Relaxed structures: Pm-3m Pd3Sn(100) on P63/mmc AuSn(10-10)

6 cells of Pd3Sn(100) on 4 of AuSn(10-10), with [011] along [0001]; the film is strained by +2.3% and −1.1% in the plane and −0.7% along its normal. The learned potential PET-MAD placed the film on the substrate, for up to three pairs of terminations. DFT then relaxed up to 6 Å on each side of the interface, with the rest of the substrate held and the rest of the film rigid, and the same atoms of each slab alone.

The interface (32 Au, 54 Pd and 50 Sn atoms), relaxed in r2SCAN+rVV10:
136
Lattice="0 5.5855 0 -17.3372 0 0 0 0 38.4" pbc="T T F"
Sn -17.318 1.395 6.769
Sn -12.983 1.395 6.769
Sn -8.649 1.395 6.769
Sn -4.315 1.395 6.769
Au -15.15 2.8 7.912
Au -10.816 2.8 7.912
Au -6.482 2.8 7.912
Au -2.148 2.8 7.912
Au -15.153 5.575 7.919
Au -10.818 5.575 7.919
Au -6.484 5.575 7.919
Au -2.15 5.575 7.919
Sn -17.319 4.188 9.025
Sn -12.985 4.188 9.025
Sn -8.65 4.188 9.025
Sn -4.316 4.188 9.025
Sn -15.17 1.397 10.408
Sn -10.835 1.397 10.408
Sn -6.501 1.397 10.408
Sn -2.167 1.397 10.408
Au -13.003 0 11.566
Au -8.669 0 11.566
Au -4.334 0 11.566
Au 0 0 11.566
Au -13.003 2.793 11.566
Au -8.669 2.793 11.566
Au -4.334 2.793 11.566
Au 0 2.793 11.566
Sn -15.17 4.189 12.818
Sn -10.836 4.189 12.818
Sn -6.501 4.189 12.818
Sn -2.167 4.189 12.818
Sn -13.003 1.396 14.069
Sn -8.669 1.396 14.069
Sn -4.334 1.396 14.069
Sn 0 1.396 14.069
Au -15.113 0.003 15.301
Au -10.895 0.003 15.301
Au -15.107 2.799 15.296
Au -10.899 2.799 15.296
Au -6.43 2.797 15.312
Au -2.24 2.797 15.312
Au -6.426 5.582 15.315
Au -2.244 5.581 15.315
Sn -8.671 4.189 16.314
Sn 0.002 4.187 16.314
Sn -13.005 4.197 16.753
Sn -4.336 4.173 16.776
Sn -15.032 1.415 17.785
Sn -10.987 1.416 17.785
Sn -6.335 1.401 17.812
Sn -2.345 1.402 17.812
Au -8.672 0.059 18.664
Au -0.013 0.06 18.662
Au -8.654 2.753 18.684
Au -0.025 2.754 18.686
Au -13.006 0.02 19.307
Au -13.013 2.782 19.329
Au -4.343 5.562 19.329
Au -4.34 2.736 19.392
Sn -15.45 4.21 20.026
Sn -10.569 4.201 20.027
Sn -6.833 4.215 20.112
Sn -1.85 4.216 20.111
Pd -17.322 0.056 21.619
Pd -8.697 0.055 21.619
Pd -17.327 2.811 21.635
Pd -8.697 2.809 21.635
Pd -14.414 0.09 21.879
Pd -11.604 0.086 21.878
Pd -5.721 0.092 21.904
Pd -2.962 0.095 21.902
Pd -14.416 2.783 21.903
Pd -11.611 2.779 21.903
Pd -5.723 2.787 21.926
Pd -2.963 2.79 21.926
Sn -7.286 1.433 23.703
Sn -1.398 1.436 23.702
Sn -15.932 4.231 23.688
Sn -10.091 4.229 23.687
Pd -15.97 1.429 23.778
Pd -10.053 1.427 23.778
Pd -13.012 4.237 23.841
Pd -7.312 4.235 23.752
Sn -4.342 4.239 23.794
Pd -1.376 4.239 23.751
Sn -13.011 1.43 23.867
Pd -4.342 1.433 23.905
Pd -14.477 2.833 25.746
Pd -11.542 2.838 25.745
Pd -5.811 2.846 25.746
Pd -2.869 2.839 25.745
Pd -14.485 0.035 25.753
Pd -11.544 0.038 25.753
Pd -8.681 0.036 25.76
Pd -5.816 0.035 25.751
Pd -2.877 0.03 25.753
Pd -0.012 0.043 25.76
Pd -8.677 2.835 25.753
Pd -0.003 2.843 25.753
Pd -15.903 1.438 27.725
Sn -13.01 1.437 27.688
Pd -10.124 1.438 27.725
Sn -7.231 1.437 27.688
Pd -4.345 1.438 27.725
Sn -1.452 1.437 27.688
Sn -15.9 4.23 27.688
Pd -13.014 4.231 27.725
Sn -10.121 4.23 27.688
Pd -7.234 4.231 27.725
Sn -4.341 4.23 27.688
Pd -1.456 4.231 27.725
Pd -14.453 0.046 29.699
Pd -11.565 0.044 29.697
Pd -8.674 0.046 29.699
Pd -5.785 0.044 29.697
Pd -2.895 0.046 29.699
Pd -0.006 0.044 29.697
Pd -14.454 2.837 29.697
Pd -11.563 2.838 29.699
Pd -8.675 2.837 29.697
Pd -5.784 2.838 29.699
Pd -2.896 2.837 29.697
Pd -0.005 2.838 29.699
Pd -15.897 1.441 31.64
Sn -13.007 1.441 31.61
Pd -10.118 1.441 31.64
Sn -7.228 1.441 31.61
Pd -4.339 1.441 31.64
Sn -1.449 1.441 31.61
Sn -15.897 4.234 31.61
Pd -13.007 4.234 31.64
Sn -10.118 4.234 31.61
Pd -7.228 4.234 31.64
Sn -4.339 4.234 31.61
Pd -1.449 4.234 31.64

The strained slab of Pm-3m Pd3Sn(100) alone (54 Pd and 18 Sn atoms), relaxed in r2SCAN+rVV10:
72
Lattice="0 5.5855 0 -17.3372 0 0 0 0 23.04" pbc="T T F"
Pd -14.457 0.044 6.639
Pd -11.567 0.044 6.639
Pd -8.678 0.044 6.639
Pd -5.788 0.044 6.639
Pd -2.899 0.044 6.639
Pd -0.009 0.044 6.639
Pd -14.456 2.837 6.639
Pd -11.568 2.837 6.639
Pd -8.677 2.837 6.639
Pd -5.788 2.837 6.639
Pd -2.898 2.837 6.639
Pd -0.009 2.837 6.639
Sn -13.012 1.44 8.462
Sn -7.233 1.44 8.462
Sn -1.454 1.44 8.462
Sn -15.902 4.233 8.462
Sn -10.123 4.233 8.462
Sn -4.343 4.233 8.462
Pd -15.902 1.44 8.568
Pd -10.123 1.44 8.568
Pd -4.344 1.44 8.568
Pd -13.012 4.233 8.568
Pd -7.233 4.233 8.568
Pd -1.454 4.233 8.568
Pd -14.458 0.044 10.512
Pd -11.568 0.044 10.512
Pd -8.679 0.044 10.512
Pd -5.789 0.044 10.512
Pd -2.9 0.044 10.512
Pd -0.01 0.044 10.512
Pd -14.457 2.836 10.512
Pd -11.568 2.837 10.512
Pd -8.678 2.836 10.512
Pd -5.789 2.837 10.512
Pd -2.899 2.836 10.512
Pd -0.01 2.837 10.512
Sn -13.011 1.44 12.435
Sn -7.232 1.44 12.435
Sn -1.453 1.44 12.435
Sn -15.901 4.232 12.435
Sn -10.122 4.232 12.435
Sn -4.343 4.232 12.435
Pd -15.904 1.441 12.472
Pd -10.125 1.441 12.472
Pd -4.346 1.441 12.472
Pd -13.015 4.234 12.472
Pd -7.236 4.234 12.472
Pd -1.457 4.234 12.472
Pd -14.454 0.048 14.446
Pd -11.566 0.047 14.445
Pd -8.675 0.048 14.446
Pd -5.787 0.047 14.445
Pd -2.896 0.048 14.446
Pd -0.008 0.047 14.445
Pd -14.455 2.84 14.445
Pd -11.565 2.841 14.446
Pd -8.676 2.84 14.445
Pd -5.785 2.841 14.446
Pd -2.897 2.84 14.445
Pd -0.006 2.841 14.446
Pd -15.898 1.443 16.388
Sn -13.009 1.444 16.357
Pd -10.119 1.443 16.388
Sn -7.229 1.444 16.357
Pd -4.34 1.443 16.388
Sn -1.45 1.444 16.357
Sn -15.898 4.236 16.357
Pd -13.009 4.236 16.388
Sn -10.119 4.236 16.357
Pd -7.23 4.236 16.388
Sn -4.34 4.236 16.357
Pd -1.45 4.236 16.388

The interface (32 Au, 54 Pd and 50 Sn atoms), relaxed in r2SCAN+rVV10:
136
Lattice="0 5.5855 0 -17.3372 0 0 0 0 38.4" pbc="T T F"
Sn -17.318 1.395 6.613
Sn -12.983 1.395 6.613
Sn -8.649 1.395 6.613
Sn -4.315 1.395 6.613
Au -15.15 2.8 7.755
Au -10.816 2.8 7.755
Au -6.482 2.8 7.755
Au -2.148 2.8 7.755
Au -15.153 5.575 7.763
Au -10.818 5.575 7.763
Au -6.484 5.575 7.763
Au -2.15 5.575 7.763
Sn -17.319 4.188 8.869
Sn -12.985 4.188 8.869
Sn -8.65 4.188 8.869
Sn -4.316 4.188 8.869
Sn -15.17 1.397 10.252
Sn -10.835 1.397 10.252
Sn -6.501 1.397 10.252
Sn -2.167 1.397 10.252
Au -13.003 0 11.41
Au -8.669 0 11.41
Au -4.334 0 11.41
Au 0 0 11.41
Au -13.003 2.793 11.41
Au -8.669 2.793 11.41
Au -4.334 2.793 11.41
Au 0 2.793 11.41
Sn -15.17 4.189 12.661
Sn -10.836 4.189 12.661
Sn -6.501 4.189 12.661
Sn -2.167 4.189 12.661
Sn -13.003 1.396 13.912
Sn -8.669 1.396 13.912
Sn -4.334 1.396 13.912
Sn 0 1.396 13.912
Au -10.889 0.002 15.129
Au -6.498 0.021 15.136
Au -2.115 0.002 15.131
Au -15.166 2.775 15.133
Au -10.781 2.795 15.129
Au -2.222 2.795 15.127
Au -6.5 2.812 15.199
Au -15.168 5.57 15.198
Sn -12.983 4.077 16.369
Sn -0.017 4.071 16.361
Sn -8.684 4.309 16.364
Sn -4.316 4.302 16.373
Sn -10.829 1.402 17.6
Sn -2.161 1.409 17.6
Sn -6.49 1.294 17.677
Sn -15.158 1.513 17.674
Au -12.925 0.053 18.683
Au -0.059 0.054 18.662
Au -8.729 2.749 18.684
Au -4.256 2.75 18.707
Au -8.647 0.017 18.994
Au -4.335 0.015 18.998
Au -17.306 2.784 19.004
Au -13.012 2.786 19.008
Sn -6.497 3.971 19.743
Sn -15.166 4.435 19.743
Sn -10.825 4.194 19.959
Sn -2.144 4.202 19.958
Pd -12.297 2.82 21.887
Pd -0.656 2.823 21.884
Pd -9.327 5.573 21.881
Pd -3.622 5.577 21.884
Pd -15.14 0.054 22.087
Sn -12.329 0.103 22.123
Sn -0.617 0.105 22.119
Sn -9.285 2.706 22.115
Sn -3.659 2.709 22.119
Pd -6.471 2.756 22.084
Sn -6.471 0.029 22.19
Sn -15.14 2.782 22.188
Pd -10.806 4.198 23.921
Pd -2.138 4.2 23.922
Pd -10.805 1.406 23.952
Pd -2.137 1.407 23.953
Pd -16.613 4.215 24.022
Pd -13.67 4.213 24.025
Pd -7.945 4.183 24.02
Pd -5 4.184 24.022
Pd -16.601 1.441 24.056
Pd -13.68 1.439 24.059
Pd -7.933 1.372 24.054
Pd -5.011 1.374 24.057
Pd -12.207 2.818 25.948
Pd -0.734 2.819 25.947
Pd -9.402 5.579 25.946
Pd -3.541 5.579 25.948
Pd -15.142 0.009 25.961
Sn -12.238 0.015 26.042
Sn -0.705 0.015 26.041
Sn -9.373 2.797 26.041
Pd -6.473 2.804 25.959
Sn -3.57 2.797 26.042
Sn -15.141 2.814 26.061
Sn -6.472 5.584 26.06
Pd -16.586 1.406 27.954
Pd -13.695 1.406 27.952
Pd -10.807 1.406 27.954
Pd -7.916 1.406 27.952
Pd -5.028 1.406 27.954
Pd -2.137 1.406 27.952
Pd -16.585 4.199 27.952
Pd -13.696 4.198 27.954
Pd -10.806 4.199 27.952
Pd -7.917 4.198 27.954
Pd -5.027 4.199 27.952
Pd -2.138 4.198 27.954
Pd -15.138 0.012 29.894
Pd -9.359 0.012 29.894
Pd -3.58 0.012 29.894
Pd -12.249 2.805 29.894
Pd -6.47 2.805 29.894
Pd -0.691 2.805 29.894
Sn -12.25 0.01 29.973
Sn -6.471 0.01 29.973
Sn -0.692 0.01 29.973
Sn -15.14 2.803 29.973
Sn -9.361 2.803 29.973
Sn -3.582 2.803 29.973
Pd -16.584 1.407 31.8
Pd -13.691 1.408 31.799
Pd -10.805 1.407 31.8
Pd -7.912 1.408 31.799
Pd -5.026 1.407 31.8
Pd -2.132 1.408 31.799
Pd -16.58 4.201 31.799
Pd -13.695 4.2 31.8
Pd -10.801 4.201 31.799
Pd -7.916 4.2 31.8
Pd -5.022 4.201 31.799
Pd -2.137 4.2 31.8

The strained slab of Pm-3m Pd3Sn(100) alone (54 Pd and 18 Sn atoms), relaxed in r2SCAN+rVV10:
72
Lattice="0 5.5855 0 -17.3372 0 0 0 0 23.04" pbc="T T F"
Pd -15.138 0.01 6.617
Pd -9.359 0.01 6.617
Pd -3.58 0.01 6.617
Pd -12.248 2.803 6.617
Pd -6.469 2.803 6.617
Pd -0.69 2.803 6.617
Sn -12.248 0.01 6.729
Sn -6.469 0.01 6.729
Sn -0.69 0.01 6.729
Sn -15.138 2.803 6.729
Sn -9.359 2.803 6.729
Sn -3.58 2.803 6.729
Pd -16.583 1.407 8.593
Pd -13.693 1.407 8.593
Pd -10.804 1.407 8.593
Pd -7.914 1.407 8.593
Pd -5.024 1.407 8.593
Pd -2.135 1.407 8.593
Pd -16.583 4.199 8.593
Pd -13.693 4.199 8.593
Pd -10.803 4.199 8.593
Pd -7.914 4.199 8.593
Pd -5.024 4.199 8.593
Pd -2.135 4.199 8.593
Pd -15.138 0.01 10.519
Pd -9.359 0.01 10.519
Pd -3.58 0.01 10.519
Pd -12.248 2.803 10.519
Pd -6.469 2.803 10.519
Pd -0.69 2.803 10.519
Sn -12.249 0.01 10.665
Sn -6.47 0.01 10.665
Sn -0.691 0.01 10.665
Sn -15.138 2.803 10.665
Sn -9.359 2.803 10.665
Sn -3.58 2.803 10.665
Pd -16.584 1.406 12.542
Pd -13.693 1.407 12.54
Pd -10.805 1.406 12.542
Pd -7.914 1.407 12.54
Pd -5.025 1.406 12.542
Pd -2.135 1.407 12.54
Pd -16.583 4.2 12.54
Pd -13.694 4.199 12.542
Pd -10.804 4.2 12.54
Pd -7.915 4.199 12.542
Pd -5.024 4.2 12.54
Pd -2.136 4.199 12.542
Pd -15.136 0.013 14.483
Pd -9.357 0.013 14.483
Pd -3.578 0.013 14.483
Pd -12.247 2.805 14.483
Pd -6.468 2.805 14.483
Pd -0.689 2.805 14.483
Sn -12.248 0.01 14.561
Sn -6.469 0.01 14.561
Sn -0.69 0.01 14.561
Sn -15.138 2.803 14.561
Sn -9.359 2.803 14.561
Sn -3.579 2.803 14.561
Pd -16.582 1.407 16.388
Pd -13.688 1.409 16.387
Pd -10.803 1.407 16.388
Pd -7.909 1.409 16.387
Pd -5.024 1.407 16.388
Pd -2.13 1.409 16.387
Pd -16.578 4.201 16.387
Pd -13.693 4.2 16.388
Pd -10.799 4.201 16.387
Pd -7.914 4.2 16.388
Pd -5.02 4.201 16.387
Pd -2.135 4.2 16.388
